Relaxed structures: Fm-3m Li2S(110) on P63/mmc K3P(10-10)

5 cells of Li2S(110) on 2 of K3P(10-10), with [001] along [1-210]; the film is strained by −0.3% and −0.4% in the plane and +0.2% along its normal. The learned potential PET-MAD placed the film on the substrate, for up to three pairs of terminations. DFT then relaxed up to 6 Å on each side of the interface, with the rest of the substrate held and the rest of the film rigid, and the same atoms of each slab alone.

The interface (60 K, 90 Li, 20 P and 45 S atoms), relaxed in r2SCAN+rVV10:
215
Lattice="5.6418 0 0 0 19.934 0 0 0 56" pbc="T T F"
K 2.826 7.478 6.851
K 2.826 17.445 6.851
K 5.64 0.736 8.378
K 5.637 4.244 8.37
K 5.64 10.703 8.378
K 5.637 14.211 8.37
P 5.631 7.471 8.621
P 5.631 17.438 8.621
P 2.815 2.488 9.999
P 2.815 12.455 9.999
K 2.814 5.769 10.169
K 2.818 9.175 10.177
K 2.814 15.737 10.169
K 2.818 19.142 10.177
K 5.638 2.49 11.669
K 5.638 12.457 11.669
K 0 7.466 11.834
K 0 17.433 11.834
K 2.821 0.808 13.404
K 2.821 4.175 13.404
P 2.821 7.475 13.404
K 2.821 10.775 13.404
K 2.821 14.142 13.404
P 2.821 17.442 13.404
P 0 2.492 15.033
K 0 5.792 15.033
K 0 9.159 15.033
P 0 12.459 15.033
K 0 15.759 15.033
K 0 19.126 15.033
K 2.821 2.492 16.661
K 2.821 7.475 16.661
K 2.821 12.459 16.661
K 2.821 17.442 16.661
K 0 0.808 18.29
K 0 4.175 18.29
P 0 7.475 18.29
K 0 10.775 18.29
K 0 14.142 18.29
P 0 17.442 18.29
P 2.821 2.492 19.919
K 2.821 5.792 19.919
K 2.821 9.159 19.919
P 2.821 12.459 19.919
K 2.821 15.759 19.919
K 2.821 19.126 19.919
K 0 2.492 21.547
K 0 7.475 21.547
K 0 12.459 21.547
K 0 17.442 21.547
K 2.821 0.808 23.176
K 2.821 4.175 23.176
P 2.821 7.475 23.176
K 2.821 10.775 23.176
K 2.821 14.142 23.176
P 2.821 17.442 23.176
P 0 2.492 24.805
K 0 5.792 24.805
K 0 9.159 24.805
P 0 12.459 24.805
K 0 15.759 24.805
K 0 19.126 24.805
K 2.846 2.436 26.323
K 2.793 12.298 26.336
K 2.806 7.32 26.582
K 2.856 17.508 26.559
K 0.044 14.045 28.004
K 0.112 4.042 28.145
K 0.046 0.74 28.233
P 5.613 7.336 28.278
K 5.504 10.649 28.255
P 0.081 17.362 28.279
P 2.845 2.361 29.41
P 2.43 12.339 29.445
K 3.119 15.754 29.761
K 2.634 8.924 29.878
K 2.945 19.127 29.947
K 3.125 5.506 29.963
Li 3.938 12.114 31.115
Li 3.487 2.264 31.617
K 0.715 2.351 32.006
K 1.326 13.927 32.103
S 3.552 16.234 33.114
Li 4.946 18.157 33.084
S 3.584 0.255 33.151
S 3.585 4.243 33.188
Li 4.916 6.259 33.164
S 3.521 8.185 33.181
Li 4.913 10.083 33.344
Li 2.273 10.209 33.292
Li 2.305 6.209 33.394
S 3.69 12.064 33.378
Li 2.35 18.188 33.398
Li 4.328 14.202 33.819
Li 3.994 2.232 34.281
Li 2.073 0.293 35.126
Li 2.117 16.076 35.093
S 0.74 18.165 35.136
Li 4.968 0.118 35.192
Li 2.077 4.165 35.153
Li 4.971 4.327 35.223
S 0.727 6.229 35.164
Li 2.156 8.21 35.216
Li 4.929 8.178 35.219
S 0.761 10.156 35.204
Li 2.147 12.245 35.213
Li 4.937 16.265 35.189
S 0.613 2.233 35.254
Li 5.023 12.118 35.326
S 0.637 14.179 35.252
S 3.508 0.233 37.181
Li 2.058 2.214 37.224
Li 4.923 2.213 37.25
S 3.509 4.207 37.193
Li 2.116 6.195 37.214
Li 4.938 6.204 37.236
S 3.535 8.184 37.227
Li 2.13 10.194 37.231
Li 4.942 10.174 37.239
S 3.52 12.179 37.248
Li 2.075 14.193 37.225
Li 4.914 14.196 37.235
S 3.511 16.182 37.198
Li 2.112 18.159 37.178
Li 4.935 18.163 37.224
Li 2.109 0.223 39.23
Li 4.93 0.223 39.23
S 0.699 2.216 39.23
Li 2.109 4.21 39.23
Li 4.93 4.21 39.23
S 0.699 6.203 39.23
Li 2.109 8.197 39.23
Li 4.93 8.197 39.23
S 0.699 10.19 39.23
Li 2.109 12.183 39.23
Li 4.93 12.183 39.23
S 0.699 14.177 39.23
Li 2.109 16.17 39.23
Li 4.93 16.17 39.23
S 0.699 18.164 39.23
S 3.519 0.223 41.236
Li 2.109 2.216 41.236
Li 4.93 2.216 41.236
S 3.519 4.21 41.236
Li 2.109 6.203 41.236
Li 4.93 6.203 41.236
S 3.519 8.197 41.236
Li 2.109 10.19 41.236
Li 4.93 10.19 41.236
S 3.519 12.183 41.236
Li 2.109 14.177 41.236
Li 4.93 14.177 41.236
S 3.519 16.17 41.236
Li 2.109 18.164 41.236
Li 4.93 18.164 41.236
Li 2.109 0.223 43.241
Li 4.93 0.223 43.241
S 0.699 2.216 43.241
Li 2.109 4.21 43.241
Li 4.93 4.21 43.241
S 0.699 6.203 43.241
Li 2.109 8.197 43.241
Li 4.93 8.197 43.241
S 0.699 10.19 43.241
Li 2.109 12.183 43.241
Li 4.93 12.183 43.241
S 0.699 14.177 43.241
Li 2.109 16.17 43.241
Li 4.93 16.17 43.241
S 0.699 18.164 43.241
S 3.518 0.223 45.217
Li 2.11 2.216 45.235
Li 4.927 2.217 45.235
S 3.518 4.21 45.217
Li 2.11 6.203 45.235
Li 4.927 6.204 45.235
S 3.518 8.197 45.217
Li 2.11 10.19 45.235
Li 4.927 10.19 45.235
S 3.518 12.183 45.217
Li 2.11 14.176 45.235
Li 4.927 14.177 45.235
S 3.518 16.17 45.217
Li 2.11 18.163 45.235
Li 4.927 18.164 45.235
Li 2.121 0.222 47.224
Li 4.905 0.222 47.228
Li 2.121 4.209 47.224
Li 4.905 4.209 47.228
Li 2.121 8.196 47.224
Li 4.905 8.196 47.228
Li 2.121 12.183 47.224
Li 4.905 12.182 47.228
Li 2.121 16.169 47.224
Li 4.905 16.169 47.228
S 0.696 2.216 47.267
S 0.696 6.203 47.267
S 0.696 10.19 47.267
S 0.696 14.177 47.267
S 0.696 18.163 47.267
Li 2.252 2.218 49.132
Li 4.777 2.216 49.133
Li 2.252 6.205 49.132
Li 4.777 6.203 49.133
Li 2.252 10.191 49.132
Li 4.777 10.19 49.133
Li 2.252 14.178 49.132
Li 4.777 14.177 49.133
Li 2.252 18.165 49.132
Li 4.777 18.164 49.133
S 3.515 0.222 49.201
S 3.515 4.209 49.201
S 3.515 8.196 49.201
S 3.515 12.183 49.201
S 3.515 16.169 49.201

The strained slab of Fm-3m Li2S(110) alone (90 Li and 45 S atoms), relaxed in r2SCAN+rVV10:
135
Lattice="5.6418 0 0 0 19.934 0 0 0 30.24" pbc="T T F"
S 3.522 0.208 7.157
Li 2.257 2.205 7.228
Li 4.784 2.204 7.226
S 3.521 4.196 7.157
Li 2.255 6.191 7.219
Li 4.781 6.19 7.234
S 3.522 8.182 7.156
Li 2.261 10.179 7.233
Li 4.787 10.177 7.219
S 3.523 12.169 7.157
Li 2.259 14.165 7.228
Li 4.785 14.164 7.223
S 3.521 16.157 7.156
Li 2.258 18.152 7.226
Li 4.784 18.151 7.227
Li 2.128 0.209 9.132
Li 4.917 0.21 9.128
S 0.703 2.204 9.091
Li 2.128 4.197 9.131
Li 4.917 4.195 9.128
S 0.703 6.19 9.09
Li 2.128 8.179 9.13
Li 4.916 8.186 9.129
S 0.703 10.177 9.09
Li 2.127 12.17 9.131
Li 4.915 12.169 9.127
S 0.702 14.164 9.089
Li 2.127 16.156 9.13
Li 4.916 16.157 9.127
S 0.703 18.151 9.09
S 3.525 0.21 11.138
Li 2.114 2.206 11.12
Li 4.934 2.202 11.121
S 3.525 4.197 11.138
Li 2.114 6.191 11.121
Li 4.934 6.189 11.119
S 3.525 8.184 11.138
Li 2.114 10.178 11.119
Li 4.933 10.177 11.12
S 3.524 12.171 11.138
Li 2.114 14.165 11.119
Li 4.933 14.163 11.12
S 3.525 16.157 11.137
Li 4.933 18.149 11.121
Li 2.114 18.152 11.119
Li 2.115 0.21 13.113
Li 4.936 0.21 13.113
S 0.705 2.204 13.113
Li 2.115 4.197 13.113
Li 4.936 4.197 13.113
S 0.705 6.19 13.113
Li 2.115 8.184 13.113
Li 4.936 8.184 13.113
S 0.705 10.177 13.113
Li 2.115 12.171 13.113
Li 4.936 12.171 13.113
S 0.705 14.164 13.113
Li 2.115 16.157 13.113
Li 4.936 16.157 13.113
S 0.705 18.151 13.113
S 3.525 0.21 15.118
Li 2.115 2.204 15.118
Li 4.936 2.204 15.118
S 3.525 4.197 15.118
Li 2.115 6.19 15.118
Li 4.936 6.19 15.118
S 3.525 8.184 15.118
Li 2.115 10.177 15.118
Li 4.936 10.177 15.118
S 3.525 12.171 15.118
Li 2.115 14.164 15.118
Li 4.936 14.164 15.118
S 3.525 16.157 15.118
Li 2.115 18.151 15.118
Li 4.936 18.151 15.118
Li 2.115 0.21 17.124
Li 4.936 0.21 17.124
S 0.705 2.204 17.124
Li 2.115 4.197 17.124
Li 4.936 4.197 17.124
S 0.705 6.19 17.124
Li 2.115 8.184 17.124
Li 4.936 8.184 17.124
S 0.705 10.177 17.124
Li 2.115 12.171 17.124
Li 4.936 12.171 17.124
S 0.705 14.164 17.124
Li 2.115 16.157 17.124
Li 4.936 16.157 17.124
S 0.705 18.151 17.124
S 3.524 0.21 19.1
Li 2.116 2.203 19.117
Li 4.933 2.204 19.118
S 3.524 4.197 19.1
Li 2.116 6.19 19.117
Li 4.933 6.191 19.118
S 3.524 8.184 19.1
Li 2.116 10.177 19.117
Li 4.933 10.178 19.118
S 3.524 12.171 19.1
Li 2.116 14.164 19.117
Li 4.933 14.164 19.118
S 3.524 16.158 19.1
Li 2.116 18.151 19.117
Li 4.933 18.151 19.118
Li 2.127 0.21 21.107
Li 4.911 0.209 21.11
S 0.702 2.204 21.149
Li 2.127 4.196 21.107
Li 4.911 4.196 21.11
S 0.702 6.19 21.149
Li 2.127 8.183 21.107
Li 4.911 8.183 21.11
S 0.702 10.177 21.149
Li 2.127 12.17 21.107
Li 4.911 12.17 21.11
S 0.702 14.164 21.149
Li 2.127 16.157 21.107
Li 4.911 16.157 21.11
S 0.702 18.151 21.149
Li 2.258 2.205 23.015
Li 4.783 2.204 23.016
Li 2.258 6.192 23.015
Li 4.783 6.191 23.016
Li 2.258 10.179 23.015
Li 4.783 10.177 23.016
Li 2.258 14.165 23.015
Li 4.783 14.164 23.016
Li 2.258 18.152 23.015
Li 4.783 18.151 23.016
S 3.521 0.209 23.084
S 3.521 4.196 23.084
S 3.521 8.183 23.084
S 3.521 12.17 23.084
S 3.521 16.157 23.084
